Relaxed crystal structures

ZrMo2B2 (P4/mbm), relaxed in r2SCAN:
{"group": "P4/mbm", "cell": {"a": 6.203, "c": 3.226}, "sites": [["Zr", "2a", 0, 0, 0], ["Mo", "4h", 0.171, 0.671, 0.5], ["B", "4g", 0.3953, 0.8953, 0]]}

VMoB2 (Amm2), relaxed in r2SCAN:
{"group": "Amm2", "cell": {"a": 3.023, "b": 3.099, "c": 8.242}, "sites": [["V", "2a", 0, 0, 0], ["Mo", "2b", 0.5, 0, 0.2919], ["B", "2a", 0, 0, 0.7013], ["B", "2b", 0.5, 0, 0.5792]]}
